Relaxed structures: Al

The amount of Ge in Al was varied, by putting it in place of one Al atom in cells of 72, 48 and 32 atoms. In each cell the atoms and the lattice relaxed.

Al (P63/mmc), relaxed in r2SCAN+D3(BJ)-ATM:
{"group": "P6_3/mmc", "cell": {"a": 2.805, "c": 4.631}, "sites": [["Al", "2c", "1/3", "2/3", 0.25]]}

Al (P63/mmc), relaxed in HSEsol:
{"group": "P6_3/mmc", "cell": {"a": 2.835, "c": 4.657}, "sites": [["Al", "2c", "1/3", "2/3", 0.25]]}

Ge substituting for Al in Al (P63/mmc), 1.39% Ge, relaxed in r2SCAN:
{"group": "R3m", "cell": {"a": 16.963, "c": 13.958}, "sites": [["Al", "3a", 0, 0, 0.3044], ["Al", "3a", 0, 0, 0.6401], ["Al", "9b", 0.0001, 0.5, 0.6385], ["Al", "9b", 0.0558, 0.1116, 0.4722], ["Al", "9b", 0.0558, 0.1117, 0.1393], ["Al", "9b", 0.056, 0.1119, 0.8051], ["Al", "9b", 0.1668, 0.3336, 0.3059], ["Al", "9b", 0.167, 0.334, 0.6391], ["Al", "9b", 0.2213, 0.1107, 0.8061], ["Al", "9b", 0.2213, 0.1107, 0.1383], ["Al", "9b", 0.2221, 0.4443, 0.1387], ["Al", "18c", 0, 0.1668, 0.3055], ["Al", "18c", 0.0001, 0.3331, 0.9723], ["Al", "18c", 0.0001, 0.1669, 0.639], ["Al", "18c", 0.0002, 0.1671, 0.9721], ["Al", "18c", 0.0547, 0.444, 0.1391], ["Al", "18c", 0.0551, 0.4445, 0.4722], ["Al", "18c", 0.0556, 0.4447, 0.8054], ["Ge", "3a", 0, 0, 0.9723]]}

Ge substituting for Al in Al (P63/mmc), 1.39% Ge, relaxed in PBEsol:
{"group": "R3m", "cell": {"a": 17.035, "c": 14.085}, "sites": [["Al", "3a", 0, 0, 0.3042], ["Al", "3a", 0, 0, 0.6403], ["Al", "9b", 0.0558, 0.1116, 0.4722], ["Al", "9b", 0.0558, 0.1117, 0.1391], ["Al", "9b", 0.0559, 0.1119, 0.8053], ["Al", "9b", 0.1667, 0.3334, 0.9718], ["Al", "9b", 0.1668, 0.3336, 0.3059], ["Al", "9b", 0.167, 0.334, 0.6391], ["Al", "9b", 0.2213, 0.1107, 0.8063], ["Al", "9b", 0.2213, 0.1107, 0.1384], ["Al", "9b", 0.2221, 0.4443, 0.1388], ["Al", "18c", 0, 0.1669, 0.639], ["Al", "18c", 0, 0.1668, 0.3054], ["Al", "18c", 0.0001, 0.3332, 0.9722], ["Al", "18c", 0.0003, 0.1671, 0.9721], ["Al", "18c", 0.0547, 0.444, 0.1391], ["Al", "18c", 0.055, 0.4445, 0.4721], ["Al", "18c", 0.0555, 0.4446, 0.8054], ["Ge", "3a", 0, 0, 0.9723]]}

Ge substituting for Al in Al (P63/mmc), 1.39% Ge, relaxed in r2SCAN+D3(BJ)-ATM:
{"group": "R3m", "cell": {"a": 16.886, "c": 13.868}, "sites": [["Al", "3a", 0, 0, 0.3044], ["Al", "3a", 0, 0, 0.6401], ["Al", "9b", 0.0001, 0.5001, 0.6385], ["Al", "9b", 0.0557, 0.1115, 0.4722], ["Al", "9b", 0.0558, 0.1116, 0.1393], ["Al", "9b", 0.0559, 0.1119, 0.8052], ["Al", "9b", 0.1668, 0.3336, 0.3059], ["Al", "9b", 0.1669, 0.3339, 0.639], ["Al", "9b", 0.2213, 0.1107, 0.8061], ["Al", "9b", 0.2214, 0.1107, 0.1385], ["Al", "9b", 0.2221, 0.4443, 0.1388], ["Al", "18c", 0, 0.1669, 0.639], ["Al", "18c", 0.0001, 0.3331, 0.9722], ["Al", "18c", 0.0001, 0.1668, 0.3055], ["Al", "18c", 0.0002, 0.1671, 0.9721], ["Al", "18c", 0.0547, 0.444, 0.1391], ["Al", "18c", 0.055, 0.4445, 0.4721], ["Al", "18c", 0.0556, 0.4446, 0.8055], ["Ge", "3a", 0, 0, 0.9722]]}

Ge substituting for Al in Al (P63/mmc), 1.39% Ge, relaxed in HSEsol:
{"group": "R3m", "cell": {"a": 17.012, "c": 14.043}, "sites": [["Al", "3a", 0, 0, 0.3038], ["Al", "3a", 0, 0, 0.6408], ["Al", "9b", 0.0001, 0.5, 0.6383], ["Al", "9b", 0.0558, 0.1116, 0.1389], ["Al", "9b", 0.0558, 0.1117, 0.4722], ["Al", "9b", 0.056, 0.1119, 0.8056], ["Al", "9b", 0.1669, 0.3337, 0.3059], ["Al", "9b", 0.1672, 0.3343, 0.6392], ["Al", "9b", 0.2211, 0.1105, 0.8065], ["Al", "9b", 0.2211, 0.1106, 0.1382], ["Al", "9b", 0.2221, 0.4442, 0.1387], ["Al", "18c", 0, 0.1668, 0.3052], ["Al", "18c", 0.0001, 0.333, 0.9722], ["Al", "18c", 0.0001, 0.167, 0.6392], ["Al", "18c", 0.0003, 0.1668, 0.9721], ["Al", "18c", 0.0545, 0.4439, 0.1392], ["Al", "18c", 0.055, 0.4446, 0.4722], ["Al", "18c", 0.0557, 0.4448, 0.8053], ["Ge", "3a", 0, 0, 0.9724]]}

Ge substituting for Al in Al (P63/mmc), 1.39% Ge, relaxed in HSE06:
{"group": "R3m", "cell": {"a": 17.088, "c": 14.12}, "sites": [["Al", "3a", 0, 0, 0.3039], ["Al", "3a", 0, 0, 0.6407], ["Al", "9b", 0.0558, 0.1117, 0.4722], ["Al", "9b", 0.0558, 0.1117, 0.139], ["Al", "9b", 0.056, 0.112, 0.8054], ["Al", "9b", 0.1667, 0.3334, 0.9716], ["Al", "9b", 0.1669, 0.3337, 0.306], ["Al", "9b", 0.1672, 0.3343, 0.6392], ["Al", "9b", 0.2211, 0.1106, 0.8065], ["Al", "9b", 0.2211, 0.1106, 0.1382], ["Al", "9b", 0.2221, 0.4443, 0.1387], ["Al", "18c", 0, 0.1668, 0.3053], ["Al", "18c", 0.0001, 0.167, 0.6391], ["Al", "18c", 0.0001, 0.3331, 0.9722], ["Al", "18c", 0.0004, 0.167, 0.9721], ["Al", "18c", 0.0545, 0.4439, 0.1392], ["Al", "18c", 0.0549, 0.4445, 0.4721], ["Al", "18c", 0.0556, 0.4448, 0.8053], ["Ge", "3a", 0, 0, 0.9725]]}

Ge substituting for Al in Al (P63/mmc), 2.08% Ge, relaxed in r2SCAN:
{"group": "P-62m", "cell": {"a": 9.753, "c": 9.358}, "sites": [["Al", "1b", 0, 0, 0.5], ["Al", "2c", "1/3", "2/3", 0], ["Al", "2d", "1/3", "2/3", 0.5], ["Al", "3f", 0, 0.4997, 0], ["Al", "3g", 0, 0.4995, 0.5], ["Al", "6i", 0, 0.3323, 0.2499], ["Al", "6i", 0, 0.8323, 0.2515], ["Al", "6j", 0.1669, 0.8323, 0], ["Al", "6k", 0.1667, 0.3335, 0.5], ["Al", "12l", 0.1664, 0.6656, 0.2504], ["Ge", "1a", 0, 0, 0]]}

Ge substituting for Al in Al (P63/mmc), 2.08% Ge, relaxed in PBEsol:
{"group": "P-62m", "cell": {"a": 9.796, "c": 9.454}, "sites": [["Al", "1b", 0, 0, 0.5], ["Al", "2c", "1/3", "2/3", 0], ["Al", "2d", "1/3", "2/3", 0.5], ["Al", "3f", 0, 0.4993, 0], ["Al", "3g", 0, 0.4995, 0.5], ["Al", "6i", 0, 0.3322, 0.2502], ["Al", "6i", 0, 0.8323, 0.2516], ["Al", "6j", 0.1666, 0.8323, 0], ["Al", "6k", 0.1667, 0.3334, 0.5], ["Al", "12l", 0.1664, 0.6656, 0.2506], ["Ge", "1a", 0, 0, 0]]}

Ge substituting for Al in Al (P63/mmc), 2.08% Ge, relaxed in r2SCAN+D3(BJ)-ATM:
{"group": "P-62m", "cell": {"a": 9.708, "c": 9.301}, "sites": [["Al", "1b", 0, 0, 0.5], ["Al", "2c", "1/3", "2/3", 0], ["Al", "2d", "1/3", "2/3", 0.5], ["Al", "3f", 0, 0.4997, 0], ["Al", "3g", 0, 0.4994, 0.5], ["Al", "6i", 0, 0.3324, 0.2499], ["Al", "6i", 0, 0.8323, 0.2516], ["Al", "6j", 0.167, 0.8323, 0], ["Al", "6k", 0.1667, 0.3335, 0.5], ["Al", "12l", 0.1664, 0.6657, 0.2504], ["Ge", "1a", 0, 0, 0]]}

Ge substituting for Al in Al (P63/mmc), 2.08% Ge, relaxed in HSEsol:
{"group": "P-62m", "cell": {"a": 9.777, "c": 9.429}, "sites": [["Al", "1b", 0, 0, 0.5], ["Al", "2c", "1/3", "2/3", 0], ["Al", "2d", "1/3", "2/3", 0.5], ["Al", "3f", 0, 0.4993, 0], ["Al", "3g", 0, 0.4994, 0.5], ["Al", "6i", 0, 0.3321, 0.2502], ["Al", "6i", 0, 0.8323, 0.2515], ["Al", "6j", 0.1665, 0.8325, 0], ["Al", "6k", 0.1667, 0.3334, 0.5], ["Al", "12l", 0.1664, 0.6655, 0.2506], ["Ge", "1a", 0, 0, 0]]}

Ge substituting for Al in Al (P63/mmc), 2.08% Ge, relaxed in HSE06:
{"group": "P-62m", "cell": {"a": 9.821, "c": 9.484}, "sites": [["Al", "1b", 0, 0, 0.5], ["Al", "2c", "1/3", "2/3", 0], ["Al", "2d", "1/3", "2/3", 0.5], ["Al", "3f", 0, 0.4992, 0], ["Al", "3g", 0, 0.4993, 0.5], ["Al", "6i", 0, 0.332, 0.2502], ["Al", "6i", 0, 0.8322, 0.2518], ["Al", "6j", 0.1666, 0.8322, 0], ["Al", "6k", 0.1667, 0.3335, 0.5], ["Al", "12l", 0.1664, 0.6654, 0.2507], ["Ge", "1a", 0, 0, 0]]}

Ge substituting for Al in Al (P63/mmc), 3.12% Ge, relaxed in r2SCAN:
{"group": "Imm2", "cell": {"a": 9.364, "b": 11.287, "c": 9.741}, "sites": [["Al", "2a", 0, 0, 0.4583], ["Al", "2b", 0, 0.5, 0.458], ["Al", "2b", 0, 0.5, 0.9578], ["Al", "4c", 0.2491, 0.5, 0.2918], ["Al", "4c", 0.2493, 0, 0.2908], ["Al", "4d", 0, 0.125, 0.7074], ["Al", "4d", 0, 0.1256, 0.209], ["Al", "4d", 0, 0.2497, 0.458], ["Al", "4d", 0, 0.2502, 0.9585], ["Al", "4d", 0, 0.3748, 0.7085], ["Al", "4d", 0, 0.3748, 0.2077], ["Al", "8e", 0.2489, 0.3744, 0.5424], ["Al", "8e", 0.2491, 0.2491, 0.7923], ["Al", "8e", 0.2499, 0.1249, 0.5415], ["Ge", "2a", 0, 0, 0.9579]]}

Ge substituting for Al in Al (P63/mmc), 3.12% Ge, relaxed in PBEsol:
{"group": "Imm2", "cell": {"a": 9.436, "b": 11.359, "c": 9.781}, "sites": [["Al", "2a", 0, 0, 0.7081], ["Al", "2b", 0, 0.5, 0.2079], ["Al", "2b", 0, 0.5, 0.7083], ["Al", "4c", 0.2493, 0, 0.5405], ["Al", "4c", 0.2494, 0.5, 0.5418], ["Al", "4d", 0, 0.1249, 0.9576], ["Al", "4d", 0, 0.1256, 0.4588], ["Al", "4d", 0, 0.2497, 0.7081], ["Al", "4d", 0, 0.2499, 0.2086], ["Al", "4d", 0, 0.3747, 0.9588], ["Al", "4d", 0, 0.3748, 0.458], ["Al", "8e", 0.2491, 0.249, 0.0422], ["Al", "8e", 0.2493, 0.3745, 0.7923], ["Al", "8e", 0.2499, 0.1249, 0.7914], ["Ge", "2a", 0, 0, 0.2079]]}

Ge substituting for Al in Al (P63/mmc), 3.12% Ge, relaxed in r2SCAN+D3(BJ)-ATM:
{"group": "Imm2", "cell": {"a": 9.311, "b": 11.22, "c": 9.706}, "sites": [["Al", "2a", 0, 0, 0.4583], ["Al", "2b", 0, 0.5, 0.4576], ["Al", "2b", 0, 0.5, 0.9575], ["Al", "4c", 0.2493, 0.5, 0.2919], ["Al", "4c", 0.2494, 0, 0.291], ["Al", "4d", 0, 0.125, 0.7073], ["Al", "4d", 0, 0.1255, 0.209], ["Al", "4d", 0, 0.2496, 0.4579], ["Al", "4d", 0, 0.2502, 0.9583], ["Al", "4d", 0, 0.3748, 0.2074], ["Al", "4d", 0, 0.3748, 0.7082], ["Al", "8e", 0.2489, 0.3745, 0.5425], ["Al", "8e", 0.2492, 0.2491, 0.7924], ["Al", "8e", 0.2499, 0.1249, "13/24"], ["Ge", "2a", 0, 0, 0.958]]}

Ge substituting for Al in Al (P63/mmc), 3.12% Ge, relaxed in HSEsol:
{"group": "Imm2", "cell": {"a": 9.418, "b": 11.335, "c": 9.754}, "sites": [["Al", "2a", 0, 0, 0.7082], ["Al", "2b", 0, 0.5, 0.2078], ["Al", "2b", 0, 0.5, 0.7082], ["Al", "4c", 0.2492, 0, 0.5405], ["Al", "4c", 0.2496, 0.5, 0.5421], ["Al", "4d", 0, 0.1247, 0.9578], ["Al", "4d", 0, 0.1254, 0.4585], ["Al", "4d", 0, 0.2496, 0.2085], ["Al", "4d", 0, 0.2496, 0.7081], ["Al", "4d", 0, 0.3746, 0.9587], ["Al", "4d", 0, 0.3747, 0.4578], ["Al", "8e", 0.249, 0.2489, 0.0423], ["Al", "8e", 0.2494, 0.3746, 0.7923], ["Al", "8e", 0.2498, 0.1249, 0.7915], ["Ge", "2a", 0, 0, 0.2076]]}

Ge substituting for Al in Al (P63/mmc), 3.12% Ge, relaxed in HSE06:
{"group": "Imm2", "cell": {"a": 9.47, "b": 11.389, "c": 9.797}, "sites": [["Al", "2a", 0, 0, 0.7081], ["Al", "2b", 0, 0.5, 0.2079], ["Al", "2b", 0, 0.5, 0.7083], ["Al", "4c", 0.2492, 0, 0.5403], ["Al", "4c", 0.2494, 0.5, 0.5419], ["Al", "4d", 0, 0.1247, 0.9577], ["Al", "4d", 0, 0.1256, 0.4588], ["Al", "4d", 0, 0.2496, 0.7081], ["Al", "4d", 0, 0.2497, 0.2087], ["Al", "4d", 0, 0.3746, 0.959], ["Al", "4d", 0, 0.3747, 0.4579], ["Al", "8e", 0.249, 0.2488, 0.0422], ["Al", "8e", 0.2493, 0.3745, 0.7923], ["Al", "8e", 0.2498, 0.1249, 0.7913], ["Ge", "2a", 0, 0, 0.2076]]}
